Relaxed structures from a DFT study of interstitial H in amorphous InGaZnO4 of low density (5.53 g/cm³)

They can include metastable forms and reference structures, such as a clean host or a free molecule. Learned potentials proposed many of the starting structures, and made any amorphous part.

A periodic cell (Ga24HIn24O96Zn24, charge -1), relaxed in HSE06:
169
Lattice="13.1425 0 0 0 13.1425 0 0 0 13.1425" pbc="T T T"
Zn 5.347 4.408 0.043
O 3.733 0.071 0.108
Zn 7.527 2.105 0.276
Zn 10.022 7.083 0.259
O 11.305 1.088 0.403
O 11.888 7.362 0.366
O 5.422 10.748 0.351
O 3.563 5.13 0.555
O 11.29 4.242 0.764
Ga 6.639 12.103 0.907
Ga 8.364 9.629 0.966
In 11.744 9.866 1.147
Zn 2.37 3.61 1.233
O 4.06 7.874 1.245
O 6.98 8.378 1.199
In 12.78 5.618 1.267
Ga 2.193 8.36 1.261
O 2.799 10.143 1.329
O 0.932 13.025 1.301
O 6.167 5.465 1.432
Ga 5.309 9.251 1.492
O 9.957 8.945 1.64
O 8.067 11.266 1.558
Ga 12.323 0.358 1.706
In 9.461 4.124 1.799
O 9.042 6.195 1.77
Zn 3.96 0.623 1.944
Ga 4.476 6.164 1.93
O 8.087 2.432 2.104
O 11.739 11.76 2.128
O 3.661 2.47 2.207
Ga 7.248 6.772 2.192
O 0.346 9.427 2.208
O 5.922 0.032 2.285
O 0.962 4.28 2.437
In 1.569 11.358 2.383
O 1.464 7.062 2.535
O 12.295 1.589 3.09
O 11.904 6.75 3.051
O 5.621 9.929 3.171
O 3.59 5.178 3.328
In 10.025 7.765 3.312
O 5.431 6.976 3.404
Ga 0.106 8.01 3.436
O 3.349 12.463 3.367
In 6.955 1.605 3.557
Ga 3.915 3.367 3.741
O 10.288 3.961 3.672
Ga 1.611 5.457 3.817
O 7.966 7.519 3.76
In 5.323 11.799 3.909
In 10.515 1.966 4.173
In 0.262 2.904 4.234
O 11.07 9.567 4.185
O 0.759 11.801 4.18
In 11.877 11.443 4.259
O 5.587 3.038 4.382
Zn 6.267 8.579 4.443
Zn 11.347 5.349 4.725
O 2.347 3.337 4.762
O 0.091 4.873 4.839
Ga 4.156 6.555 4.757
O 6.162 0.282 4.946
O 10.836 13.089 4.902
O 8.623 1.599 4.995
O 2.362 6.527 5.125
O 0.215 8.296 5.233
In 2.294 12.89 5.151
O 10.281 7.064 5.28
Zn 8.393 6.645 5.544
O 4.556 8.226 5.559
O 0.953 1.24 5.82
O 11.756 2.436 5.824
O 5.268 10.942 5.826
Zn 6.066 4.202 5.948
Zn 9.129 12.928 5.862
O 3.636 1.268 6.023
In 11.471 8.657 6.003
O 7.992 11.455 5.957
O 4.914 5.629 6.16
Ga 5.431 1.322 6.274
O 7.913 4.932 6.316
H 10.662 4.984 6.264
O 7.297 8.142 6.263
Ga 2.3 2.459 6.407
Zn 8.381 2.887 6.411
Zn 1.461 7.438 6.524
In 3.718 9.8 6.574
O 2.607 11.524 6.575
In 12.135 0.525 6.696
O 12.351 11.469 6.651
Zn 8.15 9.741 6.902
Ga 6.471 11.761 6.93
O 6.496 2.613 6.975
Zn 11.383 3.839 7.146
In 5.683 7.234 7.23
O 9.982 9.458 7.349
Zn 0.95 10.899 7.386
O 1.945 9.124 7.545
O 10.074 13.059 7.615
O 5.641 0.073 7.673
O 11.989 8.043 7.941
O 9.505 3.186 7.973
O 2.24 3.277 7.964
Zn 10.863 11.259 8.035
O 4.655 8.727 8.257
O 7.019 10.673 8.346
In 8.239 5.01 8.408
O 1.435 6.656 8.351
O 12.424 4.541 8.596
O 12.138 1.253 8.658
Zn 1.224 4.76 8.706
Ga 10.287 8.105 8.651
O 6.585 6.245 8.774
O 9.861 6.289 8.833
In 9.824 1.426 9.06
O 1.203 11.77 9.097
Ga 0.121 7.631 9.153
Ga 5.978 0.878 9.285
In 2.809 8.676 9.486
O 5.06 2.514 9.567
Zn 3.092 2.736 9.643
O 7.742 0.83 9.68
Ga 11.333 5.418 9.739
In 5.758 9.869 9.674
O 11.446 10.717 9.757
In 2.985 12.298 9.969
Ga 0.111 1.172 10.067
O 9.47 8.849 10.069
O 7.719 4.07 10.235
O 3.874 10.391 10.2
O 2.01 1.149 10.27
O 0.846 8.924 10.268
Zn 5.504 6.692 10.369
O 4.885 13.062 10.445
O 2.193 4.327 10.515
O 12.237 6.851 10.459
O 3.633 7.177 10.579
Ga 6.002 3.589 10.688
In 0.178 10.95 10.734
O 6.51 8.364 10.829
O 10.482 4.391 10.949
O 10.035 1.382 11.099
O 12.776 2.666 11.12
Ga 8.236 8.098 11.238
Ga 10.309 10.209 11.184
Zn 8.37 0.042 11.319
O 5.265 5.089 11.368
O 12.92 13.006 11.383
Ga 8.801 4.728 11.569
O 9.646 11.827 11.711
Ga 1.032 3.608 11.768
O 2.052 11.628 11.811
In 2.667 6.071 11.998
O 8.738 6.506 11.99
Zn 12.997 7.897 12.016
Zn 11.074 13.047 12.021
Zn 5.138 0.832 12.164
O 11.966 9.965 12.237
In 11.034 2.843 12.349
O 5.894 2.676 12.385
O 9.005 9.271 12.423
In 1.667 0.445 12.57
O 0.829 5.161 12.709
O 7.028 0.257 12.767
O 1.657 7.8 12.774
O 1.855 2.457 12.921
O 8.821 3.521 12.95
Zn 3.587 11.166 12.927

A periodic cell (Ga24HIn24O96Zn24, charge +1), relaxed in r2SCAN:
169
Lattice="13.1425 0 0 0 13.1425 0 0 0 13.1425" pbc="T T T"
Zn 10.007 7.149 0.025
O 3.695 0.072 0.07
Zn 5.346 4.447 0.096
Zn 7.474 2.097 0.236
O 5.414 10.754 0.249
O 11.842 7.445 0.342
O 11.233 1.038 0.39
O 3.571 5.147 0.638
O 11.273 4.182 0.713
Ga 6.597 12.112 0.832
Ga 8.406 9.657 0.94
In 12.718 5.613 1.145
O 6.999 8.4 1.13
In 11.781 9.8 1.135
Zn 2.37 3.605 1.212
O 4.069 7.873 1.232
O 2.882 10.185 1.297
O 0.916 13.077 1.309
Ga 2.197 8.415 1.368
Ga 5.288 9.277 1.401
O 8.07 11.316 1.435
O 6.151 5.505 1.54
O 9.151 6.217 1.613
Ga 12.279 0.32 1.687
In 9.439 4.086 1.728
O 9.945 9.106 1.797
Zn 3.942 0.629 1.898
Ga 4.459 6.221 2.043
Ga 7.387 6.775 1.987
O 8.049 2.428 2.069
O 0.463 9.379 2.148
O 5.897 0.022 2.243
O 3.655 2.478 2.196
O 11.801 11.699 2.156
O 0.928 4.331 2.339
In 1.602 11.39 2.342
O 1.656 7.182 2.89
O 12.013 6.729 2.981
O 12.231 1.581 3.06
O 5.669 9.909 3.099
In 10.082 7.658 3.221
O 3.539 5.173 3.412
O 3.346 12.483 3.351
In 6.92 1.563 3.521
Ga 0.106 8.113 3.527
O 5.227 7.09 3.593
O 10.18 3.976 3.67
Ga 1.498 5.453 3.73
O 7.983 7.416 3.656
Ga 3.873 3.332 3.763
In 5.307 11.763 3.858
In 10.455 1.941 4.131
O 11.44 9.313 4.109
O 0.823 11.679 4.212
In 0.23 2.809 4.262
Zn 6.351 8.553 4.289
In 11.92 11.354 4.278
Zn 11.371 5.321 4.444
O 5.53 2.959 4.456
O 2.292 3.264 4.768
O 0.006 4.794 4.791
O 6.148 0.222 4.938
Ga 4.051 6.472 4.864
O 10.821 13.024 4.861
O 8.589 1.547 4.976
O 10.299 6.839 5.231
In 2.304 12.853 5.16
O 0.347 8.13 5.352
O 2.235 5.976 5.483
Zn 8.316 6.594 5.455
O 0.891 1.19 5.818
O 11.666 2.451 5.82
O 5.25 10.823 5.768
Zn 9.101 12.863 5.814
O 3.791 8.009 5.907
O 7.969 11.385 5.88
O 3.613 1.247 6.042
Zn 6.077 4.165 5.983
H 2.273 5.148 5.983
In 11.538 8.434 6.017
O 7.107 8.116 6.104
Ga 5.423 1.331 6.226
O 4.922 5.584 6.226
O 7.943 4.899 6.293
Ga 2.251 2.39 6.436
Zn 8.412 2.854 6.39
In 12.07 0.449 6.645
Zn 1.726 7.584 6.626
O 12.295 11.405 6.61
In 3.657 9.908 6.703
Zn 8.063 9.662 6.839
O 2.598 11.664 6.763
Ga 6.444 11.744 6.853
O 6.535 2.569 6.993
O 9.92 9.342 7.209
In 5.542 7.275 7.278
Zn 0.876 10.964 7.442
O 5.606 0.046 7.62
Zn 11.602 3.306 7.561
O 10.058 13.008 7.591
O 1.864 9.274 7.745
O 9.56 3.174 7.933
O 2.208 3.366 7.907
O 11.969 8.085 8.008
Zn 10.788 11.157 7.97
O 4.645 8.833 8.337
O 7.008 10.655 8.278
In 8.196 5.034 8.389
O 1.518 6.745 8.449
O 12.136 1.456 8.524
O 12.443 4.672 8.527
Ga 10.229 8.116 8.635
Zn 1.25 4.852 8.76
O 9.85 6.291 8.771
O 6.6 6.363 8.797
In 9.65 1.369 9.031
O 1.027 11.962 9.093
Ga 5.912 0.907 9.218
Ga 0.131 7.683 9.189
O 5.019 2.559 9.523
Zn 3.064 2.766 9.6
In 2.808 8.724 9.614
O 7.671 0.78 9.65
Ga 11.314 5.461 9.72
In 5.757 10.006 9.726
O 11.393 10.676 9.702
In 2.908 12.356 9.899
Ga 0.072 1.166 9.991
O 9.354 8.9 10.002
O 1.971 1.205 10.222
O 7.676 3.999 10.156
O 3.852 10.47 10.329
Zn 5.519 6.763 10.423
O 0.817 8.948 10.389
O 4.827 13.1 10.393
O 2.217 4.351 10.495
O 12.209 6.879 10.476
Ga 5.942 3.617 10.689
O 3.656 7.226 10.685
In 0.114 10.995 10.738
O 10.454 4.363 10.873
O 6.454 8.469 10.905
O 12.751 2.691 11.031
O 9.981 1.325 11.06
Ga 8.178 8.095 11.193
Ga 10.289 10.175 11.155
Zn 8.301 13.141 11.302
O 12.822 13.059 11.344
O 5.324 5.153 11.421
Ga 8.76 4.677 11.487
Ga 1.013 3.619 11.707
O 9.549 11.755 11.703
O 1.972 11.667 11.776
O 8.663 6.461 11.874
Zn 13.031 7.942 12.016
Zn 10.984 12.985 12.021
Zn 5.067 0.871 12.117
In 2.678 6.096 12.079
O 11.935 10.023 12.222
In 11.015 2.792 12.278
O 5.825 2.709 12.386
O 9.148 9.064 12.468
In 1.621 0.475 12.551
O 0.782 5.189 12.618
O 6.96 0.284 12.705
Zn 3.571 11.158 12.792
O 1.824 2.491 12.895
O 8.778 3.493 12.889
O 1.603 7.741 12.94

A periodic cell (Ga24HIn24O96Zn24, charge +1), relaxed in HSE06:
169
Lattice="13.1425 0 0 0 13.1425 0 0 0 13.1425" pbc="T T T"
Zn 9.997 7.146 0.034
O 3.685 0.092 0.1
Zn 5.353 4.477 0.063
Zn 7.47 2.109 0.25
O 11.837 7.403 0.316
O 5.403 10.765 0.298
O 11.253 1.053 0.391
O 3.579 5.175 0.602
O 11.27 4.168 0.704
Ga 8.413 9.66 0.945
Ga 6.599 12.118 0.868
In 12.709 5.61 1.083
In 11.766 9.863 1.148
Zn 2.378 3.619 1.18
O 4.076 7.901 1.241
O 7.012 8.406 1.151
O 2.835 10.194 1.344
O 0.898 13.062 1.308
Ga 2.202 8.419 1.382
Ga 5.312 9.279 1.431
O 8.073 11.312 1.442
O 6.15 5.524 1.522
O 9.149 6.202 1.618
Ga 12.276 0.348 1.708
In 9.448 4.077 1.722
O 9.962 9.1 1.779
Zn 3.937 0.636 1.933
Ga 4.463 6.234 2.021
Ga 7.397 6.771 1.988
O 8.042 2.441 2.079
O 3.626 2.485 2.192
O 0.948 4.436 2.237
O 0.405 9.412 2.17
O 11.768 11.736 2.177
O 5.894 0.025 2.269
In 1.567 11.399 2.371
O 1.675 7.243 2.904
O 12.007 6.76 2.971
O 12.242 1.602 3.088
O 5.682 9.928 3.12
In 10.087 7.681 3.225
O 3.528 5.188 3.381
O 3.339 12.478 3.376
In 6.923 1.579 3.533
Ga 0.099 8.122 3.52
O 5.228 7.089 3.578
O 7.998 7.414 3.649
Ga 3.869 3.352 3.741
O 10.183 3.961 3.657
Ga 1.489 5.476 3.668
In 5.3 11.773 3.883
In 10.467 1.951 4.158
O 11.365 9.355 4.155
O 0.786 11.726 4.215
Zn 6.362 8.541 4.279
In 11.897 11.365 4.291
In 0.23 2.772 4.352
O 5.536 2.992 4.399
Zn 11.38 5.325 4.392
O 0.016 4.773 4.714
O 2.304 3.249 4.766
Ga 4.032 6.485 4.835
O 6.152 0.236 4.935
O 10.827 13.036 4.885
O 8.6 1.557 4.976
O 10.305 6.835 5.214
In 2.295 12.85 5.169
O 0.312 8.143 5.34
O 2.215 5.981 5.434
Zn 8.331 6.587 5.449
O 0.91 1.194 5.839
O 11.681 2.443 5.843
O 5.235 10.842 5.787
Zn 9.102 12.869 5.826
Zn 6.073 4.169 5.938
H 2.248 5.141 5.905
O 3.773 8.013 5.876
O 7.968 11.391 5.902
O 3.629 1.224 6.048
In 11.515 8.424 6.015
O 7.11 8.105 6.098
Ga 5.433 1.303 6.25
O 4.91 5.589 6.183
O 7.94 4.899 6.306
Ga 2.292 2.385 6.434
Zn 8.399 2.856 6.402
Zn 1.708 7.579 6.601
O 12.301 11.43 6.634
In 12.068 0.442 6.665
In 3.656 9.888 6.697
O 2.588 11.626 6.721
Zn 8.071 9.655 6.837
Ga 6.445 11.722 6.874
O 6.516 2.581 6.96
In 5.544 7.249 7.243
O 9.919 9.329 7.23
Zn 0.887 10.959 7.455
O 5.639 0.038 7.641
Zn 11.594 3.267 7.618
O 10.056 13.012 7.614
O 1.869 9.256 7.733
O 9.553 3.139 7.949
O 2.232 3.359 7.897
O 11.968 8.085 7.996
Zn 10.802 11.155 7.989
O 4.644 8.778 8.306
O 6.996 10.624 8.284
In 8.19 5.045 8.391
O 1.502 6.742 8.433
O 12.171 1.434 8.526
O 12.444 4.662 8.541
Ga 10.243 8.106 8.649
Zn 1.261 4.844 8.748
O 6.58 6.343 8.766
O 9.847 6.284 8.769
In 9.611 1.349 9.047
O 1.057 11.933 9.117
Ga 0.128 7.686 9.178
Ga 5.908 0.874 9.254
O 5.042 2.535 9.531
Zn 3.079 2.756 9.592
In 2.8 8.705 9.584
O 7.664 0.752 9.685
Ga 11.317 5.464 9.722
In 5.742 9.947 9.694
O 11.41 10.671 9.723
In 2.913 12.342 9.94
Ga 0.091 1.153 9.998
O 9.38 8.887 10.022
O 7.697 4.003 10.149
O 1.982 1.192 10.225
O 3.845 10.456 10.216
Zn 5.502 6.753 10.398
O 0.823 8.94 10.382
O 4.817 13.094 10.425
O 2.229 4.334 10.477
O 12.187 6.903 10.453
Ga 5.969 3.6 10.681
O 3.636 7.224 10.682
In 0.131 10.985 10.746
O 10.468 4.371 10.885
O 6.465 8.451 10.883
O 12.755 2.671 11.034
O 9.988 1.324 11.058
Ga 8.185 8.094 11.196
Ga 10.303 10.172 11.167
O 12.846 13.043 11.348
Zn 8.307 13.123 11.342
O 5.359 5.141 11.388
Ga 8.773 4.676 11.488
Ga 1.021 3.611 11.679
O 9.578 11.753 11.716
O 1.995 11.665 11.799
O 8.664 6.459 11.867
Zn 13.022 7.951 12.016
Zn 11.006 12.997 12.022
Zn 5.069 0.872 12.143
In 2.648 6.116 12.074
O 11.947 10.019 12.242
In 11.023 2.791 12.271
O 5.834 2.714 12.384
O 0.766 5.199 12.543
O 9.135 9.071 12.471
In 1.617 0.473 12.565
O 6.961 0.281 12.736
O 1.81 2.487 12.881
O 8.78 3.498 12.89
Zn 3.554 11.194 12.894
O 1.59 7.741 12.966

A periodic cell (Ga24HIn24O96Zn24, charge +1), relaxed in r2SCAN:
169
Lattice="13.1425 0 0 0 13.1425 0 0 0 13.1425" pbc="T T T"
Zn 5.407 4.476 0.003
O 3.706 0.09 0.094
Zn 9.928 7.24 0.152
Zn 7.509 2.125 0.263
O 11.804 7.546 0.308
O 5.382 10.753 0.304
O 11.303 1.087 0.454
O 3.577 5.145 0.524
O 11.359 4.237 0.814
Ga 6.584 12.111 0.87
Ga 8.336 9.652 0.953
Zn 2.581 3.547 1.119
In 12.749 5.813 1.091
O 6.946 8.389 1.172
In 11.757 9.844 1.152
O 4.002 7.871 1.264
Ga 2.148 8.421 1.278
O 2.815 10.191 1.306
O 0.972 13.094 1.343
O 6.148 5.472 1.454
Ga 5.255 9.263 1.457
O 8.034 11.298 1.507
O 9.062 6.249 1.692
O 9.919 9.06 1.713
Ga 12.355 0.377 1.752
In 9.463 4.16 1.77
Zn 3.94 0.577 1.943
Ga 4.438 6.163 1.957
O 8.097 2.448 2.088
Ga 7.261 6.78 2.129
O 3.69 2.428 2.231
H 0.302 3.58 2.184
O 0.98 4.278 2.155
O 0.421 9.377 2.197
O 11.844 11.745 2.181
O 5.902 0.03 2.275
In 1.588 11.393 2.409
O 1.403 6.954 2.528
O 11.874 6.768 2.946
O 12.348 1.709 3.094
O 5.592 9.888 3.155
O 3.494 5.102 3.298
In 9.983 7.757 3.286
Ga 0.097 7.989 3.437
O 3.362 12.456 3.401
In 6.953 1.59 3.527
O 5.347 6.926 3.455
O 10.183 3.991 3.719
O 7.934 7.473 3.74
Ga 3.897 3.317 3.782
Ga 1.597 5.42 3.789
In 5.359 11.775 3.891
In 10.505 1.974 4.139
O 11.133 9.466 4.174
In 11.908 11.378 4.311
O 0.807 11.767 4.259
O 5.566 2.988 4.45
Zn 11.381 5.37 4.399
Zn 6.198 8.538 4.435
In 0.24 2.713 4.617
O 0.036 4.77 4.641
O 2.321 3.279 4.813
Ga 4.113 6.51 4.814
O 6.213 0.254 4.949
O 10.885 13.093 4.899
O 8.64 1.571 4.982
O 2.323 6.398 5.193
O 10.323 6.845 5.25
O 0.22 8.187 5.236
In 2.358 12.852 5.225
Zn 8.37 6.601 5.505
O 4.493 8.195 5.598
O 5.292 10.913 5.808
Zn 9.141 12.913 5.833
O 11.678 2.444 5.919
O 8.03 11.429 5.944
O 0.973 1.186 5.989
O 3.689 1.259 6.045
Zn 6.107 4.184 5.98
In 11.459 8.523 5.993
O 4.927 5.585 6.195
O 7.279 8.103 6.212
Ga 5.501 1.34 6.256
O 7.985 4.89 6.308
Zn 8.459 2.877 6.388
Ga 2.395 2.442 6.502
Zn 1.498 7.443 6.545
In 3.727 9.822 6.611
O 12.312 11.389 6.64
In 12.095 0.414 6.744
O 2.659 11.59 6.763
Zn 8.107 9.699 6.879
Ga 6.494 11.766 6.903
O 6.586 2.603 7.003
In 5.677 7.23 7.251
O 9.947 9.39 7.291
Zn 0.928 10.896 7.405
O 1.905 9.147 7.523
O 10.081 13.023 7.635
O 5.656 0.07 7.654
Zn 11.601 3.288 7.684
O 11.975 8.036 7.941
O 9.579 3.155 7.977
O 2.232 3.305 8.017
Zn 10.783 11.157 8.001
O 4.648 8.727 8.278
O 7.024 10.663 8.321
In 8.24 4.999 8.408
O 1.486 6.724 8.424
O 12.141 1.46 8.59
O 12.473 4.676 8.587
Ga 10.262 8.1 8.658
Zn 1.296 4.832 8.765
O 6.631 6.286 8.808
O 9.869 6.278 8.796
In 9.649 1.362 9.099
O 1.043 11.925 9.05
Ga 0.103 7.672 9.163
Ga 5.929 0.857 9.282
O 5.047 2.515 9.538
In 2.792 8.658 9.471
O 7.688 0.76 9.723
Zn 3.101 2.743 9.695
In 5.72 9.947 9.677
O 11.391 10.703 9.735
Ga 11.329 5.477 9.761
In 2.915 12.332 9.879
Ga 0.086 1.199 10.046
O 9.397 8.885 10.03
O 3.798 10.433 10.144
O 7.752 3.972 10.193
O 1.983 1.181 10.269
O 0.826 8.985 10.265
Zn 5.51 6.742 10.38
O 4.83 13.06 10.44
O 2.23 4.347 10.533
O 12.159 6.957 10.466
O 3.651 7.224 10.628
Ga 6.008 3.585 10.657
In 0.129 11.012 10.716
O 10.494 4.404 10.946
O 6.448 8.438 10.865
O 10.003 1.353 11.129
O 12.742 2.711 11.07
Ga 8.175 8.097 11.186
Ga 10.286 10.194 11.182
O 5.328 5.115 11.333
Zn 8.335 -0.001 11.38
O 12.852 13.062 11.372
Ga 8.789 4.715 11.532
Ga 0.994 3.652 11.738
O 2.007 11.655 11.768
O 9.606 11.785 11.781
O 8.665 6.49 11.92
In 2.636 6.127 12.007
Zn 12.975 8.06 11.964
Zn 5.097 0.865 12.146
Zn 11.029 13.028 12.085
O 11.962 10.035 12.228
O 5.878 2.7 12.372
In 11.032 2.843 12.358
O 9.064 9.136 12.455
In 1.642 0.462 12.556
O 0.739 5.262 12.56
O 6.976 0.286 12.758
O 1.578 7.825 12.815
O 1.782 2.49 12.908
O 8.838 3.523 12.935
Zn 3.555 11.186 12.859

A periodic cell (Ga24HIn24O96Zn24, charge +1), relaxed in HSE06:
169
Lattice="13.1425 0 0 0 13.1425 0 0 0 13.1425" pbc="T T T"
O 3.692 0.098 0.113
Zn 9.925 7.24 0.134
Zn 7.498 2.132 0.274
O 11.798 7.513 0.271
O 5.379 10.761 0.343
O 11.31 1.096 0.44
O 3.583 5.163 0.515
O 11.345 4.21 0.801
Ga 6.586 12.117 0.897
In 12.697 5.793 1.03
Ga 8.357 9.66 0.956
Zn 2.573 3.566 1.107
O 6.977 8.395 1.181
In 11.732 9.918 1.153
O 4.05 7.88 1.255
Ga 2.201 8.392 1.279
O 2.779 10.172 1.342
O 0.929 13.054 1.329
O 6.156 5.489 1.451
Ga 5.296 9.263 1.475
O 8.047 11.304 1.494
O 9.083 6.231 1.673
O 9.94 9.067 1.713
Ga 12.332 0.393 1.762
In 9.464 4.142 1.762
Zn 3.937 0.583 1.964
Ga 4.455 6.17 1.964
O 8.073 2.467 2.097
O 0.974 4.37 2.117
Ga 7.301 6.772 2.101
O 3.646 2.43 2.233
H 0.314 3.667 2.202
O 0.332 9.443 2.223
O 11.759 11.789 2.195
O 5.898 0.03 2.294
In 1.556 11.381 2.418
O 1.473 7.058 2.567
O 11.898 6.788 2.92
O 12.344 1.717 3.109
O 5.626 9.907 3.164
O 3.483 5.108 3.287
In 10.002 7.774 3.283
Ga 0.1 8.023 3.418
O 3.35 12.443 3.405
In 6.952 1.603 3.541
O 5.33 6.926 3.469
O 10.202 3.981 3.695
O 7.957 7.447 3.716
Ga 3.886 3.327 3.77
Ga 1.603 5.469 3.761
In 5.343 11.78 3.91
In 10.518 1.986 4.172
O 11.054 9.502 4.233
O 0.761 11.807 4.234
In 11.879 11.386 4.309
O 5.561 3.009 4.41
Zn 11.402 5.372 4.357
Zn 6.206 8.522 4.422
In 0.251 2.716 4.621
O 0.058 4.765 4.594
O 2.33 3.248 4.815
Ga 4.105 6.524 4.826
O 6.207 0.263 4.941
O 10.887 13.104 4.918
O 8.647 1.583 4.983
O 2.321 6.399 5.196
O 10.336 6.84 5.223
O 0.192 8.195 5.222
In 2.331 12.85 5.206
Zn 8.384 6.584 5.486
O 4.5 8.205 5.598
O 5.276 10.93 5.823
Zn 9.142 12.918 5.841
O 11.7 2.451 5.922
O 0.974 1.185 5.978
Zn 6.093 4.183 5.955
In 11.444 8.509 5.996
O 8.027 11.437 5.963
O 3.686 1.225 6.059
O 4.932 5.599 6.192
O 7.29 8.094 6.192
Ga 5.493 1.309 6.27
O 7.978 4.889 6.324
Zn 8.434 2.874 6.407
Ga 2.403 2.419 6.497
Zn 1.477 7.446 6.537
In 3.728 9.811 6.612
In 12.097 0.417 6.743
O 12.319 11.414 6.655
O 2.63 11.544 6.682
Zn 8.121 9.692 6.866
Ga 6.493 11.744 6.92
O 6.555 2.6 6.978
In 5.692 7.231 7.233
O 9.952 9.377 7.31
Zn 0.937 10.89 7.41
O 1.918 9.132 7.532
O 5.681 0.06 7.669
Zn 11.594 3.258 7.713
O 10.085 13.031 7.65
O 11.98 8.04 7.938
O 9.567 3.13 7.991
O 2.248 3.294 8.004
Zn 10.804 11.156 8.008
O 4.649 8.7 8.269
O 7.013 10.63 8.32
In 8.236 5.016 8.411
O 1.466 6.711 8.413
O 12.181 1.442 8.58
O 12.467 4.66 8.598
Ga 10.278 8.095 8.672
Zn 1.298 4.818 8.751
O 6.634 6.3 8.792
O 9.873 6.274 8.792
In 9.616 1.345 9.101
O 1.092 11.887 9.071
Ga 0.106 7.67 9.161
Ga 5.924 0.842 9.3
In 2.793 8.653 9.464
O 5.059 2.503 9.552
O 7.679 0.742 9.742
Zn 3.104 2.735 9.683
In 5.715 9.909 9.661
O 11.411 10.693 9.745
Ga 11.332 5.475 9.762
In 2.923 12.319 9.933
Ga 0.098 1.192 10.05
O 9.417 8.874 10.047
O 3.808 10.424 10.098
O 7.753 3.988 10.188
O 1.988 1.171 10.282
O 0.833 8.973 10.27
Zn 5.5 6.74 10.365
O 2.229 4.332 10.531
O 12.153 6.963 10.452
O 4.823 13.063 10.459
O 3.632 7.213 10.619
Ga 6.017 3.578 10.661
In 0.142 11.003 10.716
O 6.456 8.435 10.861
O 10.501 4.412 10.956
O 10.004 1.347 11.114
O 12.743 2.695 11.075
Ga 8.179 8.1 11.189
Ga 10.301 10.191 11.183
O 5.341 5.111 11.317
O 12.867 13.046 11.362
Zn 8.332 13.126 11.401
Ga 8.794 4.712 11.531
Ga 0.996 3.637 11.73
O 2.015 11.651 11.793
O 9.621 11.779 11.772
O 8.658 6.487 11.906
In 2.626 6.119 11.997
Zn 12.986 8.065 11.969
Zn 11.04 13.033 12.073
Zn 5.095 0.864 12.166
O 11.968 10.041 12.241
In 11.027 2.832 12.343
O 5.877 2.709 12.376
O 0.738 5.252 12.538
O 9.067 9.132 12.46
In 1.631 0.457 12.572
O 6.974 0.285 12.778
O 1.589 7.804 12.832
O 1.765 2.481 12.916
O 8.837 3.519 12.93
Zn 3.543 11.197 12.929
Zn 5.408 4.503 13.132
